Relaxed structures from a DFT study of these cases:
- the sublimation Cu2(C10H21N2)2(s) → Cu2(C10H21N2)2(g) (C10H21N2 has SMILES CCC(C)N=C(C)[N-]C(C)CC); molecular crystal, 2 formula units per primitive cell, an ordered model of a disordered crystal
- the sublimation 1/2 Cu2(C10H21N2)2(s) → CuC10H21N2(g) (C10H21N2 has SMILES CCC(C)N=C(C)[N-]C(C)CC); molecular crystal, 2 formula units per primitive cell, an ordered model of a disordered crystal
- gaseous Cu2(C10H21N2)2 in the saturated vapor over solid Cu2(C10H21N2)2 (C10H21N2 has SMILES CCC(C)N=C(C)[N-]C(C)CC); molecular crystal, 2 formula units per primitive cell, an ordered model of a disordered crystal
- gaseous CuC10H21N2 in the saturated vapor over solid Cu2(C10H21N2)2 (C10H21N2 has SMILES CCC(C)N=C(C)[N-]C(C)CC); molecular crystal, 2 formula units per primitive cell, an ordered model of a disordered crystal
- gaseous Cu2(C10H21N2)2 (C10H21N2 has SMILES CCC(C)N=C(C)[N-]C(C)CC); 2 formula units per primitive cell, an ordered model of a disordered crystal
- gaseous CuC10H21N2, the monomer of Cu2(C10H21N2)2 (C10H21N2 has SMILES CCC(C)N=C(C)[N-]C(C)CC); 2 formula units per primitive cell, an ordered model of a disordered crystal

They can include metastable forms, forms that only their symmetry keeps from distorting, and reference structures, such as a clean host or a free molecule. Many lattices were held, and may come from another functional.

The crystal (Cu2(C10H21N2)2), relaxed in rev-vdW-DF2 with the lattice free:
{"group": "C2/c", "cell": {"a": 18.763, "b": 10.842, "c": 12.993, "beta": 117.72}, "sites": [["C", "8f", 0.0905, 0.1762, 0.6346], ["C", "8f", 0.0927, 0.3784, 0.077], ["C", "8f", 0.0955, 0.1006, 0.5392], ["C", "8f", 0.0982, 0.4218, 0.1923], ["C", "8f", 0.1389, 0.1208, 0.757], ["C", "8f", 0.1398, 0.2076, 0.8506], ["C", "8f", 0.1416, 0.1057, 0.2686], ["C", "8f", 0.1468, 0.3327, 0.2927], ["C", "8f", 0.1592, 0.3835, 0.41], ["C", "8f", 0.2224, 0.1025, 0.2685], ["Cu", "4e", 0, 0.0061, 0.75], ["Cu", "4e", 0, 0.2157, 0.25], ["H", "8f", 0.027, 0.1829, 0.6173], ["H", "8f", 0.0371, 0.4304, 0.1846], ["H", "8f", 0.0554, 0.1379, 0.452], ["H", "8f", 0.0563, 0.4414, 0.005], ["H", "8f", 0.0651, 0.2861, 0.0544], ["H", "8f", 0.0775, 0.004, 0.5408], ["H", "8f", 0.0778, 0.227, 0.8353], ["H", "8f", 0.1007, 0.3963, 0.4097], ["H", "8f", 0.111, 0.2716, 0.6337], ["H", "8f", 0.1257, 0.4857, 0.7152], ["H", "8f", 0.1529, 0.372, 0.0818], ["H", "8f", 0.1569, 0.1007, 0.5477], ["H", "8f", 0.1686, 0.2962, 0.8502], ["H", "8f", 0.1728, 0.1659, 0.9377], ["H", "8f", 0.1909, 0.4729, 0.4299], ["H", "8f", 0.1948, 0.3181, 0.4802], ["H", "8f", 0.2019, 0.1096, 0.7739], ["H", "8f", 0.2072, 0.3245, 0.2983], ["H", "8f", 0.2173, 0.0493, 0.1934], ["H", "8f", 0.2314, 0.442, 0.6524], ["H", "8f", 0.2443, 0.1943, 0.2627], ["N", "8f", 0.1043, 0.0013, 0.7639], ["N", "8f", 0.1063, 0.2127, 0.2706]]}

A free molecule (20 C, 2 Cu, 42 H and 4 N atoms), relaxed in rev-vdW-DF2:
68
pbc="F F F"
H -1.633 4.174 0.586
H -3.13 3.4 0.029
H -1.926 3.978 -1.143
H 1.594 -4.136 0.886
H 3.12 -3.39 0.369
H 1.978 -4.029 -0.833
H -3.475 -0.81 -3.455
H -4.037 0.698 -2.694
H -2.908 -0.369 -1.823
H -3.631 -0.088 3.569
H -3.079 0.11 1.886
H -4.019 1.401 2.674
H 3.653 0.634 -3.305
H 4.172 -0.831 -2.438
H 3.001 0.278 -1.685
H 2.975 -0.008 2.048
H 3.871 -1.255 2.951
H 3.439 0.277 3.746
H -0.736 3.116 -4.255
H 0.477 2.119 -3.397
H -0.101 3.631 -2.664
H 0.273 3.736 2.205
H 0.678 2.244 3.083
H -0.348 3.485 3.863
H 0.954 -3.331 -4.043
H -0.301 -2.292 -3.303
H 0.236 -3.763 -2.463
H -0.394 -3.617 2.378
H -0.842 -2.083 3.155
H 0.14 -3.28 4.051
H -2.245 1.165 -4.423
H -1.127 0.097 -3.556
H -1.184 0.494 3.515
H -2.11 1.792 4.291
H 2.473 -1.39 -4.232
H 1.313 -0.28 -3.482
H 0.997 -0.31 3.593
H 1.879 -1.564 4.483
H -2.405 2.625 -2.445
H -2.146 3.049 2.172
H 2.527 -2.744 -2.176
H 2.024 -2.93 2.437
C -1.358 2.144 -0.117
C 1.359 -2.146 0.066
N -1.069 1.489 -1.25
N -1.031 1.616 1.071
N 1.131 -1.55 -1.114
N 0.971 -1.557 1.206
Cu 0.032 -0.032 -1.225
Cu -0.031 0.031 1.182
C -2.049 3.495 -0.169
C 2.051 -3.496 0.12
C -3.167 0.032 -2.816
C -3.24 0.637 2.839
C 3.31 -0.173 -2.64
C 3.086 -0.485 3.035
C -0.41 2.76 -3.264
C -0.12 2.985 2.908
C 0.577 -2.925 -3.09
C -0.037 -2.83 3.061
C -1.984 0.785 -3.419
C -1.944 1.277 3.328
C 2.16 -0.959 -3.265
C 1.764 -1.101 3.487
C -1.521 1.972 -2.561
C -1.359 2.291 2.332
C 1.651 -2.1 -2.372
C 1.232 -2.166 2.516

A free molecule (20 C, 2 Cu, 42 H and 4 N atoms), relaxed in rev-vdW-DF2:
68
pbc="F F F"
H -3.067 3.462 0.034
H -1.744 4.078 -0.978
H -1.619 4.171 0.779
H 1.744 -4.078 0.978
H 3.067 -3.462 -0.034
H 1.619 -4.171 -0.779
H -3.799 -0.567 -3.242
H -4.192 0.984 -2.462
H -3.115 -0.174 -1.643
H -3.3 -0.193 3.787
H -2.851 0.024 2.075
H -3.811 1.269 2.91
H 3.3 0.193 -3.787
H 3.811 -1.269 -2.91
H 2.851 -0.024 -2.075
H 3.115 0.174 1.643
H 4.192 -0.984 2.462
H 3.799 0.567 3.242
H -0.77 3.11 -4.19
H 0.39 2.011 -3.387
H -0.021 3.566 -2.631
H -0.195 3.541 3.905
H 0.324 3.824 2.217
H 0.849 2.354 3.067
H 0.195 -3.541 -3.905
H -0.849 -2.354 -3.067
H -0.324 -3.824 -2.217
H 0.77 -3.11 4.19
H 0.021 -3.566 2.631
H -0.39 -2.011 3.387
H -2.456 1.298 -4.279
H -1.392 0.136 -3.466
H -0.891 0.512 3.594
H -1.838 1.76 4.422
H 1.838 -1.76 -4.422
H 0.891 -0.512 -3.594
H 1.392 -0.136 3.466
H 2.456 -1.298 4.279
H -2.388 2.765 -2.303
H -2.06 3.01 2.312
H 2.06 -3.01 -2.312
H 2.388 -2.765 2.303
C -1.31 2.177 -0.023
C 1.31 -2.177 0.023
N -1.1 1.516 -1.17
N -0.935 1.639 1.146
N 0.935 -1.639 -1.146
N 1.1 -1.516 1.17
Cu -0.085 -0.064 -1.201
Cu 0.085 0.064 1.201
C -1.97 3.544 -0.048
C 1.97 -3.544 0.048
C -3.389 0.246 -2.624
C -2.987 0.547 3.034
C 2.987 -0.547 -3.034
C 3.389 -0.246 2.624
C -0.431 2.726 -3.214
C 0.006 3.053 2.937
C -0.006 -3.053 -2.937
C 0.431 -2.726 3.214
C -2.178 0.896 -3.289
C -1.7 1.254 3.45
C 1.7 -1.254 -3.45
C 2.178 -0.896 3.289
C -1.572 2.037 -2.458
C -1.225 2.297 2.427
C 1.225 -2.297 -2.427
C 1.572 -2.037 2.458

A free molecule (10 C, 1 Cu, 21 H and 2 N atoms), relaxed in rev-vdW-DF2:
34
pbc="F F F"
H 1.755 0.67 1.693
H 0.172 1.48 1.609
H 1.502 2.025 0.566
H -1.151 -1.19 1.678
H -0.154 -1.178 3.154
H -1.383 -2.441 2.92
H -4.016 1.616 -0.926
H -2.843 2.246 0.254
H -2.721 0.56 -0.304
H 3.34 -2.244 -0.136
H 2.093 -3.49 -0.387
H 3.016 -3.451 1.143
H 0.06 3.572 -2.728
H 0.221 1.924 -3.404
H 1.397 2.507 -2.202
H -0.085 -3.369 0.971
H 0.909 -3.365 2.442
H -2.279 3.05 -2.075
H -2.185 1.37 -2.639
H 1.985 -1.242 1.699
H -0.42 2.589 -0.471
Cu -0.147 -1.268 -1.798
N 0.894 -1.114 -0.101
C 0.577 0.184 -0.065
N -0.185 0.589 -1.086
C 1.033 1.137 1.014
C -0.627 -1.832 2.403
C -2.958 1.587 -0.623
C 2.553 -2.827 0.364
C 0.335 2.532 -2.491
C 0.411 -2.708 1.706
C -2.035 2.022 -1.758
C 1.488 -1.901 0.957
C -0.549 1.961 -1.376

A free molecule (10 C, 1 Cu, 21 H and 2 N atoms), relaxed in rev-vdW-DF2:
34
pbc="F F F"
H -0.297 -1.196 2.165
H 1.064 -1.518 1.064
H -0.47 -2.39 0.855
H 1.637 1.403 0.951
H 1.696 1.048 2.696
H 2.278 2.614 2.085
H 3.189 -0.561 -2.651
H 2.73 -1.63 -1.306
H 2.109 0.039 -1.369
H -3.18 1.236 2.096
H -2.591 2.794 1.466
H -2.437 2.424 3.208
H -0.883 -3.144 -3.261
H -1.578 -1.502 -3.394
H -2.042 -2.552 -2.033
H -0.059 3.227 1.374
H -0.006 2.877 3.113
H 1.404 -2.196 -3.381
H 0.808 -0.526 -3.464
H -0.847 0.573 2.666
H 0.296 -2.456 -1.155
Cu -1.248 1.322 -1.341
N -0.986 0.842 0.579
C -0.511 -0.342 0.181
N -0.499 -0.505 -1.146
C -0.031 -1.418 1.125
C 1.506 1.841 1.952
C 2.361 -0.84 -1.982
C -2.389 1.993 2.196
C -1.206 -2.261 -2.687
C 0.103 2.421 2.113
C 1.142 -1.317 -2.767
C -1.014 1.378 1.921
C -0.051 -1.678 -1.866
